Relaxed structures: P63/mmc NiSb(10-11) on Cc Cu2SiSe3(010)

5 cells of NiSb(10-11) on 3 of Cu2SiSe3(010), with [2-1-1-3] along [100]; the film is strained by +3.6% and +1.5% in the plane and −1.7% along its normal. The learned potential PET-MAD placed the film on the substrate, for up to three pairs of terminations. DFT then relaxed up to 6 Å on each side of the interface, with the rest of the substrate held and the rest of the film rigid, and the same atoms of each slab alone.

The interface (48 Cu, 50 Ni, 50 Sb, 72 Se and 24 Si atoms), relaxed in r2SCAN+rVV10:
244
Lattice="6.6531 0 0 -0.3295 18.9499 0 0 0 50.4" pbc="T T F"
Se 4.475 5.409 7.375
Se -0.07 11.726 7.375
Se 2.038 18.042 7.375
Se 0.068 2.44 7.533
Se 2.176 8.757 7.533
Se 4.284 15.073 7.533
Si 4.844 3.396 8.229
Si 0.299 9.713 8.229
Si 2.407 16.029 8.229
Cu 0.564 0.263 8.379
Cu 2.671 6.58 8.379
Cu 4.779 12.896 8.379
Se 3.399 2.298 9.527
Cu 5.365 6.154 9.474
Se 5.507 8.614 9.527
Cu 0.82 12.471 9.474
Se 0.962 14.931 9.527
Cu 2.927 18.788 9.474
Cu 1.105 3.074 9.62
Cu 3.213 9.391 9.62
Cu 5.321 15.707 9.62
Se 1.075 5.5 9.746
Se 3.182 11.817 9.746
Se 5.29 18.133 9.746
Cu 4.363 3.161 11.535
Cu 6.471 9.478 11.535
Cu 1.926 15.794 11.535
Se 0.008 2.242 11.642
Se 4.387 5.552 11.589
Si 2.21 6.156 11.563
Se 2.116 8.559 11.642
Se -0.159 11.869 11.589
Si 4.318 12.473 11.563
Se 4.224 14.876 11.642
Se 1.949 18.186 11.589
Si -0.227 18.789 11.563
Se 1.055 5.404 13.487
Se 3.163 11.721 13.487
Se 5.271 18.038 13.487
Se 3.349 2.386 13.556
Si 1.179 3.006 13.558
Cu 5.435 6.314 13.582
Se 5.457 8.702 13.556
Si 3.287 9.323 13.558
Cu 0.89 12.631 13.582
Se 0.912 15.019 13.556
Si 5.395 15.639 13.558
Cu 2.998 18.948 13.582
Se 0.04 2.358 15.396
Cu 2.163 6.3 15.43
Se 2.147 8.675 15.396
Cu 4.271 12.616 15.43
Se 4.255 14.992 15.396
Cu -0.275 18.933 15.43
Cu 4.435 3.141 15.546
Cu -0.11 9.458 15.546
Cu 1.998 15.774 15.546
Se 4.42 5.517 15.581
Se -0.125 11.833 15.581
Se 1.983 18.15 15.581
Cu 1.054 3.156 17.394
Se 1.077 5.544 17.42
Si 5.56 6.164 17.419
Cu 3.162 9.473 17.394
Se 3.184 11.861 17.42
Si 1.014 12.481 17.419
Cu 5.27 15.789 17.394
Se 5.292 18.177 17.42
Si 3.122 18.797 17.419
Se 3.327 2.246 17.489
Se 5.435 8.563 17.489
Se 0.89 14.879 17.489
Se 4.381 5.404 19.33
Se -0.164 11.721 19.33
Se 1.944 18.038 19.33
Se 0.023 2.386 19.399
Si 4.506 3.006 19.4
Cu 2.108 6.314 19.425
Se 2.131 8.702 19.399
Si -0.04 9.323 19.4
Cu 4.216 12.631 19.425
Se 4.238 15.019 19.399
Si 2.068 15.639 19.4
Cu -0.329 18.948 19.425
Se 3.366 2.358 21.238
Se 5.474 8.675 21.238
Se 0.929 14.992 21.238
Cu 5.489 6.3 21.273
Cu 0.944 12.616 21.273
Cu 3.052 18.933 21.273
Cu 1.109 3.141 21.389
Se 1.094 5.517 21.424
Cu 3.217 9.458 21.389
Se 3.201 11.833 21.424
Cu 5.324 15.774 21.389
Se 5.309 18.15 21.424
Cu 4.381 3.156 23.237
Cu -0.164 9.473 23.237
Cu 1.944 15.789 23.237
Se 0.001 2.246 23.332
Se 4.403 5.544 23.263
Si 2.233 6.164 23.262
Se 2.109 8.563 23.332
Se -0.142 11.861 23.263
Si 4.341 12.481 23.262
Se 4.217 14.879 23.332
Se 1.966 18.177 23.263
Si -0.204 18.797 23.262
Se 0.87 14.81 25.045
Cu 3.456 0.144 25.103
Se 0.939 5.401 25.105
Se 5.309 18.061 25.141
Si 3.304 9.324 25.247
Se 3.175 11.724 25.198
Si 5.448 15.63 25.205
Se 3.357 2.482 25.316
Si 1.158 3.027 25.274
Se 5.473 8.699 25.32
Cu 5.231 6.307 25.403
Cu 0.819 12.433 25.404
Cu 2.125 15.738 26.74
Se 1.994 18.07 26.884
Cu 0.213 0.178 26.953
Cu 2.132 6.249 26.96
Se 2.084 8.638 27.022
Cu 4.39 12.641 27.101
Se 4.365 15.021 27.089
Se 0.021 2.523 27.187
Se 4.256 5.334 27.365
Cu -0.142 9.52 27.394
Se -0.072 11.89 27.533
Cu 4.184 2.95 27.592
Se 5.38 18.283 28.817
Se 3.096 11.692 28.866
Se 1.26 15.191 28.852
Si 3.056 18.11 28.892
Se 0.838 6.191 28.998
Cu 5.529 15.896 29.015
Cu 1.298 3.221 29.123
Cu 2.918 9.277 29.192
Se 3.195 1.568 29.313
Se 5.316 8.58 29.254
Si 5.077 6.128 29.36
Si 0.931 12.919 29.409
Ni 2.838 16.312 30.245
Ni 0.863 8.226 30.358
Ni 5.201 0.873 30.538
Ni 6.537 4.734 30.557
Ni 2.365 12.197 30.974
Sb 3.106 7.794 31.447
Sb 2.124 3.968 31.509
Ni 4.282 5.506 31.468
Sb 4.696 11.531 31.486
Sb 5.667 15.351 31.484
Sb 0.702 0.223 31.649
Ni 0.127 12.947 31.622
Ni 5.435 9.071 31.665
Ni 3.025 1.563 31.756
Sb 5.387 2.978 31.898
Sb 1.089 10.313 31.927
Ni 1.232 16.772 31.941
Sb 2.39 14.443 32.022
Sb 3.603 18.043 31.971
Sb 6.514 6.721 32.162
Ni 2.174 5.993 33.116
Ni 3.413 9.819 33.098
Ni 4.679 13.577 33.101
Ni 5.825 17.36 33.149
Ni 0.997 2.241 33.229
Sb 3.234 1.502 34.31
Sb 4.431 5.311 34.254
Sb 5.666 9.097 34.283
Sb 0.317 12.865 34.262
Sb 1.531 16.677 34.383
Ni 5.455 2.916 34.469
Ni 1.291 10.401 34.505
Ni 0.079 6.67 34.618
Ni 2.581 14.279 34.559
Ni 3.81 17.997 34.558
Sb 6.445 0.465 34.709
Sb 1.095 4.274 34.75
Sb 2.355 8.035 34.724
Sb 3.587 11.827 34.712
Sb 4.85 15.59 34.734
Ni 3.339 3.547 35.918
Ni 4.604 7.337 35.918
Ni 5.869 11.127 35.918
Ni 0.48 14.917 35.918
Ni 1.745 18.707 35.918
Sb 5.621 2.832 37.088
Sb 0.233 6.622 37.088
Sb 1.498 10.412 37.088
Sb 2.762 14.202 37.088
Sb 4.027 17.992 37.088
Ni 6.64 0.413 37.306
Ni 1.252 4.203 37.306
Ni 2.517 7.993 37.306
Ni 3.781 11.783 37.306
Ni 5.046 15.573 37.306
Sb 2.269 1.784 37.525
Sb 3.534 5.574 37.525
Sb 4.799 9.364 37.525
Sb 6.064 13.154 37.525
Sb 0.675 16.944 37.525
Ni 4.55 1.075 38.661
Ni 5.814 4.865 38.661
Ni 0.426 8.655 38.661
Ni 1.691 12.445 38.661
Ni 2.955 16.235 38.661
Sb 0.166 0.369 39.911
Sb 1.431 4.159 39.911
Sb 2.695 7.949 39.911
Sb 3.96 11.739 39.911
Sb 5.225 15.529 39.911
Ni 2.473 1.733 40.089
Ni 3.737 5.523 40.089
Ni 5.002 9.313 40.089
Ni 6.267 13.103 40.089
Ni 0.878 16.893 40.089
Sb 4.721 3.111 40.236
Sb 5.986 6.901 40.236
Sb 0.598 10.691 40.236
Sb 1.863 14.481 40.236
Sb 3.127 18.271 40.236
Ni 0.385 2.392 41.472
Ni 1.65 6.182 41.472
Ni 2.914 9.972 41.472
Ni 4.179 13.762 41.472
Ni 5.444 17.552 41.472
Sb 2.751 1.688 42.676
Ni 4.895 3.086 42.658
Sb 4.016 5.478 42.676
Ni 6.16 6.876 42.658
Sb 5.28 9.268 42.676
Ni 0.772 10.666 42.658
Sb -0.108 13.058 42.676
Ni 2.037 14.456 42.658
Sb 1.157 16.848 42.676
Ni 3.301 18.246 42.658
Sb 5.779 0.69 43.069
Sb 0.391 4.48 43.069
Sb 1.656 8.27 43.069
Sb 2.921 12.06 43.069
Sb 4.185 15.85 43.069

The strained slab of P63/mmc NiSb(10-11) alone (50 Ni and 50 Sb atoms), relaxed in r2SCAN+rVV10:
100
Lattice="6.6531 0 0 -0.3295 18.9499 0 0 0 25.6" pbc="T T F"
Ni 5.265 0.789 6.676
Ni 6.53 4.579 6.676
Ni 1.141 8.368 6.676
Ni 2.406 12.158 6.676
Ni 3.671 15.948 6.676
Sb 0.875 0.126 7.287
Sb 2.139 3.916 7.288
Sb 3.403 7.706 7.288
Sb 4.669 11.495 7.287
Sb 5.933 15.286 7.288
Ni 3.015 1.527 7.714
Ni 4.279 5.317 7.714
Ni 5.544 9.107 7.714
Ni 0.156 12.896 7.714
Ni 1.421 16.687 7.714
Sb 5.216 2.909 7.814
Sb 6.481 6.699 7.814
Sb 1.093 10.488 7.814
Sb 2.357 14.279 7.813
Sb 3.622 18.069 7.813
Ni 0.933 2.195 8.98
Ni 2.197 5.985 8.98
Ni 3.462 9.775 8.98
Ni 4.727 13.565 8.98
Ni 5.992 17.355 8.98
Sb 3.183 1.5 10.202
Sb 4.448 5.29 10.202
Sb 5.713 9.08 10.202
Sb 0.325 12.87 10.202
Sb 1.589 16.66 10.202
Ni 5.465 2.868 10.363
Ni 0.077 6.658 10.363
Ni 1.341 10.448 10.363
Ni 2.606 14.238 10.363
Ni 3.871 18.028 10.363
Sb 6.484 0.444 10.539
Sb 1.096 4.234 10.539
Sb 2.361 8.024 10.539
Sb 3.625 11.814 10.539
Sb 4.89 15.604 10.539
Ni 3.356 3.535 11.762
Ni 4.62 7.325 11.762
Ni 5.885 11.115 11.762
Ni 0.497 14.905 11.762
Ni 1.761 18.695 11.762
Sb 5.638 2.821 12.931
Sb 0.249 6.611 12.931
Sb 1.514 10.401 12.931
Sb 2.779 14.191 12.931
Sb 4.044 17.98 12.931
Ni 0.004 0.401 13.15
Ni 1.268 4.191 13.15
Ni 2.533 7.981 13.15
Ni 3.798 11.771 13.15
Ni 5.062 15.561 13.15
Sb 2.286 1.773 13.369
Sb 3.551 5.562 13.369
Sb 4.815 9.352 13.369
Sb 6.08 13.143 13.369
Sb 0.692 16.933 13.369
Ni 4.566 1.063 14.504
Ni 5.831 4.853 14.504
Ni 0.442 8.643 14.504
Ni 1.707 12.433 14.504
Ni 2.972 16.223 14.504
Sb 0.182 0.357 15.755
Sb 1.447 4.147 15.755
Sb 2.712 7.937 15.755
Sb 3.977 11.727 15.755
Sb 5.241 15.517 15.755
Ni 2.489 1.721 15.933
Ni 3.754 5.511 15.933
Ni 5.019 9.301 15.933
Ni 6.283 13.091 15.933
Ni 0.895 16.881 15.933
Sb 4.738 3.099 16.08
Sb 6.003 6.889 16.08
Sb 0.614 10.679 16.08
Sb 1.879 14.469 16.08
Sb 3.144 18.259 16.08
Ni 0.401 2.38 17.315
Ni 1.666 6.17 17.315
Ni 2.931 9.96 17.315
Ni 4.196 13.75 17.315
Ni 5.46 17.54 17.315
Sb 2.767 1.677 18.52
Ni 4.912 3.075 18.502
Sb 4.032 5.466 18.52
Ni 6.176 6.864 18.502
Sb 5.297 9.256 18.52
Ni 0.788 10.655 18.502
Sb -0.092 13.046 18.52
Ni 2.053 14.445 18.502
Sb 1.173 16.836 18.52
Ni 3.318 18.234 18.502
Sb 5.796 0.678 18.913
Sb 0.408 4.468 18.913
Sb 1.672 8.258 18.913
Sb 2.937 12.048 18.913
Sb 4.202 15.838 18.913

The interface (48 Cu, 50 Ni, 50 Sb, 72 Se and 24 Si atoms), relaxed in r2SCAN+rVV10:
244
Lattice="6.6531 0 0 -0.3295 18.9499 0 0 0 50.4" pbc="T T F"
Se 4.475 5.409 7.141
Se -0.07 11.726 7.141
Se 2.038 18.042 7.141
Se 0.068 2.44 7.3
Se 2.176 8.757 7.3
Se 4.284 15.073 7.3
Si 4.844 3.396 7.996
Si 0.299 9.713 7.996
Si 2.407 16.029 7.996
Cu 0.564 0.263 8.146
Cu 2.671 6.58 8.146
Cu 4.779 12.896 8.146
Cu 5.365 6.154 9.24
Cu 0.82 12.471 9.24
Cu 2.927 18.788 9.24
Se 3.399 2.298 9.293
Se 5.507 8.614 9.293
Se 0.962 14.931 9.293
Cu 1.105 3.074 9.386
Cu 3.213 9.391 9.386
Cu 5.321 15.707 9.386
Se 1.075 5.5 9.512
Se 3.182 11.817 9.512
Se 5.29 18.133 9.512
Cu 4.363 3.161 11.301
Si 2.21 6.156 11.329
Cu 6.471 9.478 11.301
Si 4.318 12.473 11.329
Cu 1.926 15.794 11.301
Si -0.227 18.789 11.329
Se 0.008 2.242 11.409
Se 4.387 5.552 11.355
Se 2.116 8.559 11.409
Se -0.159 11.869 11.355
Se 4.224 14.876 11.409
Se 1.949 18.186 11.355
Se 3.349 2.386 13.323
Si 1.179 3.006 13.324
Se 1.055 5.404 13.254
Cu 5.435 6.314 13.349
Se 5.457 8.702 13.323
Si 3.287 9.323 13.324
Se 3.163 11.721 13.254
Cu 0.89 12.631 13.349
Se 0.912 15.019 13.323
Si 5.395 15.639 13.324
Se 5.271 18.038 13.254
Cu 2.998 18.948 13.349
Se 0.04 2.358 15.162
Cu 2.163 6.3 15.197
Se 2.147 8.675 15.162
Cu 4.271 12.616 15.197
Se 4.255 14.992 15.162
Cu -0.275 18.933 15.197
Cu 4.435 3.141 15.312
Se 4.42 5.517 15.347
Cu -0.11 9.458 15.312
Se -0.125 11.833 15.347
Cu 1.998 15.774 15.312
Se 1.983 18.15 15.347
Cu 1.054 3.156 17.161
Se 1.077 5.544 17.186
Si 5.56 6.164 17.185
Cu 3.162 9.473 17.161
Se 3.184 11.861 17.186
Si 1.014 12.481 17.185
Cu 5.27 15.789 17.161
Se 5.292 18.177 17.186
Si 3.122 18.797 17.185
Se 3.327 2.246 17.256
Se 5.435 8.563 17.256
Se 0.89 14.879 17.256
Se 4.381 5.404 19.096
Se -0.164 11.721 19.096
Se 1.944 18.038 19.096
Se 0.023 2.386 19.166
Si 4.506 3.006 19.167
Cu 2.108 6.314 19.191
Se 2.131 8.702 19.166
Si -0.04 9.323 19.167
Cu 4.216 12.631 19.191
Se 4.238 15.019 19.166
Si 2.068 15.639 19.167
Cu -0.329 18.948 19.191
Se 3.366 2.358 21.005
Cu 5.489 6.3 21.04
Se 5.474 8.675 21.005
Cu 0.944 12.616 21.04
Se 0.929 14.992 21.005
Cu 3.052 18.933 21.04
Cu 1.109 3.141 21.155
Se 1.094 5.517 21.19
Cu 3.217 9.458 21.155
Se 3.201 11.833 21.19
Cu 5.324 15.774 21.155
Se 5.309 18.15 21.19
Cu 4.381 3.156 23.003
Se 4.403 5.544 23.029
Si 2.233 6.164 23.028
Cu -0.164 9.473 23.003
Se -0.142 11.861 23.029
Si 4.341 12.481 23.028
Cu 1.944 15.789 23.003
Se 1.966 18.177 23.029
Si -0.204 18.797 23.028
Se 0.001 2.246 23.099
Se 2.109 8.563 23.099
Se 4.217 14.879 23.099
Se 5.433 8.537 24.828
Se 3.116 11.718 24.883
Se 5.215 18.029 24.909
Se 3.371 2.342 25
Si 1.211 3 25.002
Se 1.094 5.406 24.966
Si 3.34 9.327 24.951
Cu 0.856 12.681 25.041
Si 5.361 15.635 25.046
Cu 5.4 6.151 25.136
Se 0.901 15.059 25.059
Cu 2.903 18.899 25.126
Cu 0.089 9.567 26.46
Se 0.044 2.342 26.821
Se 2.248 8.694 26.815
Cu -0.264 18.905 26.798
Cu 4.492 3.253 26.882
Cu 2.327 6.304 26.857
Se 6.316 11.823 26.896
Cu 4.097 12.672 26.865
Se 4.205 15.054 26.914
Se 1.929 18.106 27.144
Cu 1.859 15.724 27.201
Se 4.545 5.56 27.259
Se 5.803 8.733 28.447
Cu 1.324 3.145 28.638
Cu 3.62 9.638 28.584
Cu 5.671 16.042 28.649
Se 2.886 11.857 28.727
Se 5.165 18.347 28.748
Se 1.146 5.551 28.782
Se 3.575 2.368 28.891
Si 0.563 12.055 28.998
Se 0.805 14.515 29.007
Si 5.648 6.545 29.105
Si 2.909 18.909 29.094
Sb 1.347 1.86 31.003
Sb 2.845 5.571 31.09
Sb 4.25 9.415 31.101
Ni -0.106 11.107 31.107
Sb 5.287 13.302 31.087
Sb 0.077 17.018 31.095
Ni 3.712 3.111 31.23
Ni 2.224 18.484 31.209
Ni 5.077 6.872 31.272
Ni 1.032 14.609 31.392
Sb 0.612 8.51 31.474
Sb 3.205 16.045 31.495
Sb 5.941 4.46 31.583
Sb 4.768 0.826 31.682
Sb 2.081 12.285 31.659
Ni 2.932 7.658 32.604
Ni 0.394 0.102 32.702
Ni 1.63 3.879 32.667
Ni 4.297 11.472 32.67
Ni 5.518 15.328 32.687
Sb 3.956 3.176 33.796
Sb 5.259 6.96 33.823
Sb -0.071 10.783 33.762
Sb 2.388 18.33 33.798
Sb 1.172 14.553 33.861
Ni 6.227 4.533 34.128
Ni 0.864 8.374 34.066
Ni 3.411 15.933 34.086
Ni 4.971 0.768 34.172
Sb 3.184 9.684 34.243
Ni 2.176 12.119 34.173
Sb 0.619 2.125 34.284
Sb 1.851 5.931 34.256
Sb 4.455 13.519 34.265
Sb 5.678 17.307 34.303
Ni 2.87 1.425 35.471
Ni 4.131 5.226 35.461
Ni 5.428 9.005 35.467
Ni 0.043 12.803 35.467
Ni 1.302 16.584 35.477
Sb 5.18 0.713 36.646
Sb 6.445 4.503 36.646
Sb 1.057 8.293 36.646
Sb 2.321 12.082 36.646
Sb 3.586 15.873 36.646
Ni 0.811 2.083 36.864
Ni 2.076 5.873 36.864
Ni 3.34 9.663 36.864
Ni 4.605 13.453 36.864
Ni 5.87 17.243 36.864
Sb 3.093 3.455 37.084
Sb 4.358 7.245 37.084
Sb 5.623 11.034 37.084
Sb 0.234 14.825 37.084
Sb 1.499 18.614 37.084
Ni 5.375 2.741 38.253
Ni -0.013 6.531 38.253
Ni 1.251 10.321 38.253
Ni 2.516 14.111 38.253
Ni 3.781 17.901 38.253
Sb 0.985 2.037 39.454
Sb 2.25 5.827 39.454
Sb 3.515 9.617 39.454
Sb 4.779 13.407 39.454
Sb 6.044 17.197 39.454
Ni 3.272 3.406 39.639
Ni 4.537 7.196 39.639
Ni 5.801 10.986 39.639
Ni 0.413 14.776 39.639
Ni 1.678 18.566 39.639
Sb 4.297 0.985 39.799
Sb 5.562 4.775 39.799
Sb 0.173 8.565 39.799
Sb 1.438 12.355 39.799
Sb 2.703 16.145 39.799
Ni 6.562 0.282 41.022
Ni 1.173 4.072 41.022
Ni 2.438 7.862 41.022
Ni 3.703 11.652 41.022
Ni 4.968 15.442 41.022
Sb 3.534 3.358 42.192
Sb 4.798 7.148 42.192
Sb 6.063 10.938 42.192
Sb 0.675 14.728 42.192
Sb 1.939 18.518 42.192
Ni 4.473 0.949 42.296
Ni 5.738 4.739 42.296
Ni 0.349 8.529 42.296
Ni 1.614 12.319 42.296
Ni 2.879 16.109 42.296
Sb 6.608 2.353 42.705
Sb 1.22 6.143 42.705
Sb 2.484 9.933 42.705
Sb 3.749 13.723 42.705
Sb 5.014 17.513 42.705
Ni 2.202 1.692 43.331
Ni 3.467 5.482 43.331
Ni 4.732 9.272 43.331
Ni 5.996 13.062 43.331
Ni 0.608 16.852 43.331

The strained slab of P63/mmc NiSb(10-11) alone (50 Ni and 50 Sb atoms), relaxed in r2SCAN+rVV10:
100
Lattice="6.6531 0 0 -0.3295 18.9499 0 0 0 25.6" pbc="T T F"
Sb 1.741 1.767 6.67
Sb 3.005 5.557 6.67
Sb 4.27 9.347 6.67
Sb 5.535 13.137 6.67
Sb 0.147 16.927 6.67
Sb 4.784 0.762 7.078
Ni 3.891 3.16 7.093
Sb 6.049 4.552 7.078
Ni 5.155 6.95 7.093
Sb 0.66 8.342 7.078
Ni 6.42 10.74 7.093
Sb 1.925 12.132 7.078
Ni 1.032 14.53 7.093
Sb 3.19 15.922 7.078
Ni 2.296 18.32 7.094
Ni 0.443 0.076 8.24
Ni 1.707 3.866 8.24
Ni 2.972 7.656 8.239
Ni 4.237 11.446 8.24
Ni 5.502 15.236 8.24
Sb 4.014 3.154 9.511
Sb 5.279 6.944 9.511
Sb -0.11 10.734 9.511
Sb 1.155 14.524 9.511
Sb 2.42 18.314 9.511
Ni 5.008 0.739 9.675
Ni 6.272 4.529 9.675
Ni 0.884 8.319 9.675
Ni 2.149 12.109 9.675
Ni 3.414 15.899 9.675
Sb 0.657 2.101 9.815
Sb 1.922 5.891 9.814
Sb 3.186 9.68 9.815
Sb 4.451 13.47 9.815
Sb 5.716 17.261 9.815
Ni 2.909 1.401 11.101
Ni 4.173 5.191 11.101
Ni 5.438 8.981 11.101
Ni 0.05 12.771 11.101
Ni 1.315 16.561 11.101
Sb 5.202 0.687 12.231
Sb 6.467 4.476 12.231
Sb 1.078 8.267 12.231
Sb 2.343 12.056 12.231
Sb 3.608 15.847 12.231
Ni 0.833 2.057 12.449
Ni 2.097 5.847 12.449
Ni 3.362 9.637 12.449
Ni 4.627 13.427 12.449
Ni 5.891 17.217 12.449
Sb 3.115 3.429 12.668
Sb 4.38 7.219 12.668
Sb 5.644 11.009 12.668
Sb 0.256 14.799 12.668
Sb 1.52 18.588 12.668
Ni 5.397 2.715 13.838
Ni 0.008 6.505 13.838
Ni 1.273 10.295 13.838
Ni 2.538 14.085 13.838
Ni 3.802 17.875 13.838
Sb 1.007 2.011 15.038
Sb 2.271 5.801 15.038
Sb 3.536 9.591 15.038
Sb 4.801 13.381 15.038
Sb 6.065 17.171 15.038
Ni 3.293 3.38 15.224
Ni 4.558 7.17 15.224
Ni 5.823 10.96 15.224
Ni 0.434 14.75 15.224
Ni 1.699 18.54 15.224
Sb 4.318 0.959 15.384
Sb 5.583 4.749 15.384
Sb 0.195 8.539 15.384
Sb 1.459 12.329 15.384
Sb 2.724 16.119 15.384
Ni 6.583 0.256 16.606
Ni 1.195 4.046 16.606
Ni 2.46 7.836 16.606
Ni 3.724 11.626 16.606
Ni 4.989 15.416 16.606
Sb 3.555 3.332 17.777
Sb 4.82 7.122 17.777
Sb 6.085 10.912 17.777
Sb 0.696 14.702 17.777
Sb 1.961 18.492 17.777
Ni 4.495 0.923 17.88
Ni 5.759 4.713 17.88
Ni 0.371 8.503 17.88
Ni 1.636 12.293 17.88
Ni 2.9 16.083 17.88
Sb -0.023 2.327 18.289
Sb 1.241 6.117 18.289
Sb 2.506 9.907 18.289
Sb 3.771 13.697 18.289
Sb 5.035 17.487 18.289
Ni 2.224 1.666 18.915
Ni 3.488 5.456 18.915
Ni 4.753 9.246 18.915
Ni 6.018 13.036 18.915
Ni 0.63 16.826 18.915
